Relaxed surfaces of NiPd3O8 (R-3m)

Miller indices refer to the conventional cell with roughly a = 6.0 Å, c = 14.1 Å. A slab's termination, or an adsorbate's site, needn't be the most stable one. Unless it was free, the lattice is the bulk crystal's, which may come from another functional.

A (0001) slab (3 Ni, 24 O and 9 Pd atoms), relaxed in r2SCAN with the first 12 atoms held:
36
Lattice="6.0537 0 0 -3.0268 5.2426 0 0 0 27.0497" pbc="T T F"
O 0 2.02 11.779
O -1.277 4.233 11.779
O 1.277 4.233 11.779
O 3.027 1.748 11.957
Pd 3.027 0 12.951
Pd -1.513 2.621 12.951
Pd 1.513 2.621 12.951
O 0 3.495 13.946
O 1.75 1.01 14.124
O 4.304 1.01 14.124
O 3.027 3.222 14.124
Ni 3.027 1.748 15.271
O 0 3.495 7.309
O 1.438 0.83 7.392
O 4.616 0.83 7.392
O 3.027 3.582 7.392
Pd 0 1.719 8.298
Pd -1.538 4.383 8.298
Pd 1.538 4.383 8.298
O 0 0 9.334
O -1.274 2.759 9.494
O 1.274 2.759 9.494
O 0 4.967 9.494
Ni 0 3.495 10.612
O 3.027 0.265 16.442
O 1.743 2.489 16.442
O 4.311 2.489 16.442
O 0 0 16.617
Pd 1.519 0.877 17.602
Pd 4.535 0.877 17.602
Pd 3.027 3.489 17.602
O 3.027 1.748 18.611
O 0 1.563 18.775
O -1.673 4.461 18.775
O 1.673 4.461 18.775
Ni 0 0 19.739

A (0001) slab (6 Ni, 48 O and 18 Pd atoms), relaxed in r2SCAN:
72
Lattice="6.0537 0 0 0 10.4853 0 0 0 28.1964" pbc="T T F"
Ni 0 10.477 7.286
O 1.325 0.761 8.238
O 4.729 0.761 8.238
O 0 8.946 8.275
O 0 3.524 8.463
O 3.027 3.6 8.522
O 1.603 6.072 8.534
O 4.451 6.072 8.534
O 3.027 8.715 8.458
Pd 0 1.774 9.448
Pd 1.537 4.391 9.464
Pd 4.517 4.391 9.464
Pd 3.027 6.955 9.47
Pd 1.522 9.605 9.455
Pd 4.531 9.605 9.455
O 0 0.009 10.428
O 3.027 5.243 10.499
O 1.265 2.727 10.629
O 4.789 2.727 10.629
O 1.731 8.034 10.64
O 4.323 8.034 10.64
O 3.027 10.226 10.607
O 0 4.967 10.663
Ni 0 3.484 11.777
Ni 3.027 8.752 11.78
O 0 2.006 12.94
O 1.277 4.224 12.929
O 4.777 4.224 12.929
O 3.027 7.277 12.91
O 1.747 9.486 12.923
O 4.306 9.486 12.923
O 3.027 1.747 13.108
O 0 6.991 13.101
Pd 3.027 0 14.098
Pd 1.51 2.617 14.103
Pd 4.543 2.617 14.103
Pd 0 5.243 14.098
Pd 1.51 7.869 14.093
Pd 4.543 7.869 14.093
O 0 3.495 15.096
O 3.027 8.738 15.089
O 1.747 1 15.274
O 4.306 1 15.274
O 3.027 3.208 15.286
O 1.277 6.262 15.268
O 4.777 6.262 15.268
O 0 8.479 15.256
Ni 3.027 1.734 16.417
Ni 0 7.001 16.419
O 0 5.518 17.534
O 3.027 0.259 17.59
O 1.731 2.451 17.556
O 4.323 2.451 17.556
O 1.265 7.759 17.567
O 4.789 7.759 17.567
O 3.027 5.243 17.697
O 0 10.477 17.768
Pd 1.522 0.881 18.742
Pd 4.531 0.881 18.742
Pd 3.027 3.531 18.726
Pd 1.537 6.094 18.733
Pd 4.517 6.094 18.733
Pd 0 8.711 18.749
O 3.027 1.77 19.739
O 1.603 4.414 19.662
O 4.451 4.414 19.662
O 3.027 6.885 19.674
O 0 6.962 19.733
O 0 1.539 19.922
O 1.325 9.724 19.959
O 4.729 9.724 19.959
Ni 0 0.009 20.91

A (01-18) slab (7 Ni, 56 O and 21 Pd atoms), relaxed in r2SCAN with the first 36 atoms held:
84
Lattice="6.0537 0 0 0 14.7299 0 0 0 26.7304" pbc="T T F"
O 0 3.739 11.139
O 3.027 10.798 11.08
Pd 0 7.167 11.237
Ni 3.027 14.532 11.237
O 0 10.595 11.335
O 3.027 3.537 11.394
O 1.277 8.495 12.032
O 4.776 8.495 12.032
O 1.75 0.863 12.093
O 4.304 0.863 12.093
Pd 1.513 4.679 12.062
Pd 4.54 4.679 12.062
O 0 5.822 12.731
O 3.027 13.493 12.79
Pd 3.027 2.191 12.888
Ni 0 9.556 12.888
O 3.027 5.619 12.986
O 0 13.291 13.045
O 1.75 3.519 13.683
O 4.304 3.519 13.683
O 1.277 10.617 13.744
O 4.776 10.617 13.744
Pd 1.513 14.433 13.714
Pd 4.54 14.433 13.714
O 3.027 0.846 14.382
O 0 8.518 14.441
Ni 3.027 4.58 14.539
Pd 0 11.945 14.539
O 0 0.643 14.637
O 3.027 8.315 14.696
O 1.277 13.273 15.334
O 4.776 13.273 15.334
O 1.75 5.641 15.395
O 4.304 5.641 15.395
Pd 1.513 9.457 15.365
Pd 4.54 9.457 15.365
O 1.435 1.263 7.36
O 4.619 1.263 7.36
Pd 0 2.402 7.987
Ni 3.027 9.816 8.079
O 3.027 13.542 8.103
O 0 13.637 8.113
O 1.19 3.769 8.708
O 4.864 3.769 8.708
O 1.697 10.838 8.773
O 4.357 10.838 8.773
Pd 1.495 14.682 8.764
Pd 4.559 14.682 8.764
O 0 1.114 9.461
O 3.027 8.656 9.517
Ni 0 4.697 9.605
Pd 3.027 12.178 9.587
O 3.027 0.871 9.727
O 0 8.516 9.731
O 1.277 5.86 10.444
O 4.777 5.86 10.444
Pd 1.509 9.655 10.418
Pd 4.544 9.655 10.418
O 1.757 13.457 10.396
O 4.296 13.457 10.396
O 0 10.596 16.043
O 3.027 3.523 16.066
Pd 3.027 6.932 16.193
O 3.027 10.475 16.234
Ni 0 14.315 16.202
O 0 3.33 16.307
Pd 1.489 4.449 17.028
Pd 4.564 4.449 17.028
O 1.715 8.29 17.013
O 4.339 8.29 17.013
O 1.289 0.619 17.056
O 4.765 0.619 17.056
O 0 5.498 17.67
O 3.027 5.599 17.692
Ni 3.027 9.339 17.698
Pd 0 2.026 17.842
O 0 13.283 17.766
O 3.027 13.14 18.103
O 1.423 3.15 18.439
O 4.63 3.15 18.439
Pd 1.557 14.271 18.652
Pd 4.497 14.271 18.652
O 0 0.675 19.338
O 3.027 0.427 19.519

A (01-15) slab (5 Ni, 40 O and 15 Pd atoms), relaxed in r2SCAN with the first 21 atoms held:
60
Lattice="6.0537 0 0 3.0268 9.8928 0 0 0 26.6585" pbc="T T F"
Ni 3.027 0.632 11.39
Pd 4.54 5.578 11.39
Pd 7.567 5.578 11.39
O 6.054 6.816 11.858
O 1.75 1.821 12.057
O 4.304 1.821 12.057
O 3.027 6.659 12.143
Pd 3.027 3.263 12.619
O 6.054 9.759 13.094
O 1.75 4.705 13.181
O 4.304 4.705 13.181
O 3.027 9.602 13.38
Pd 1.513 0.948 13.848
Pd 4.54 0.948 13.848
Ni 3.027 5.894 13.848
O 3.027 2.185 14.316
O 4.304 7.083 14.515
O 7.803 7.083 14.515
O 6.054 2.028 14.602
Pd 3.027 8.525 15.077
O 3.027 5.129 15.552
O 1.437 1.401 7.328
O 4.617 1.401 7.328
Pd 6.054 2.62 7.754
O 4.865 4.082 8.26
O 7.242 4.082 8.26
O 6.054 9.005 8.465
O 3.027 9.1 8.492
Pd 1.497 0.343 8.931
Pd 4.557 0.343 8.931
Ni 6.054 5.154 8.98
O 6.054 1.612 9.426
O 4.778 6.442 9.598
O 7.329 6.442 9.598
O 3.027 1.419 9.72
Pd 6.054 7.887 10.154
O 6.054 4.487 10.665
O 4.787 9.332 10.744
O 7.321 9.332 10.744
O 3.027 4.334 10.925
O 1.272 0.071 15.649
O 4.781 0.071 15.649
O 6.054 4.977 15.833
Ni 6.054 1.248 16.313
Pd 4.535 6.212 16.293
Pd 7.573 6.212 16.293
O 3.027 7.443 16.782
O 1.274 2.451 17
O 4.779 2.451 17
O 6.054 7.345 17.006
Pd 6.054 3.901 17.551
O 6.054 0.493 18.03
O 4.719 5.314 18.108
O 7.389 5.314 18.108
O 3.027 0.404 18.385
Ni 6.054 6.488 18.615
Pd 1.559 1.602 18.749
Pd 4.494 1.602 18.749
O 6.054 2.842 19.253
O 3.027 2.618 19.477

A (01-12) slab (3 Ni, 24 O and 9 Pd atoms), relaxed in r2SCAN with the first 12 atoms held:
36
Lattice="5.8081 0 0 0 6.0537 0 0 0 25.0746" pbc="T T F"
O 5.78 0 11.327
O 3.162 0 11.453
Pd 4.481 1.513 11.553
Pd 4.481 4.54 11.553
O 5.801 3.027 11.652
O 3.183 3.027 11.778
O 4.514 1.75 13.545
O 4.514 4.304 13.545
Pd 0.251 3.027 13.646
Ni 3.155 3.027 13.646
O 1.795 1.75 13.747
O 1.795 4.304 13.747
O 2.55 3.027 7.219
O 0.085 3.027 7.296
Pd 1.322 1.561 7.409
Pd 1.322 4.493 7.409
O 2.652 0 7.456
O 0.015 0 7.584
O 1.354 1.275 9.341
O 1.354 4.778 9.341
Pd 2.909 0 9.445
Ni 5.795 0 9.445
O 4.444 1.275 9.558
O 4.444 4.779 9.558
O 3.121 3.027 15.521
O 0.508 3.027 15.641
Pd 1.821 1.52 15.751
Pd 1.821 4.534 15.751
O 0.525 0 15.934
O 3.144 0 15.866
Ni 0.421 0 17.739
O 1.825 1.278 17.743
O 1.825 4.776 17.743
Pd 3.428 0 17.799
O 4.933 1.195 17.893
O 4.933 4.859 17.893
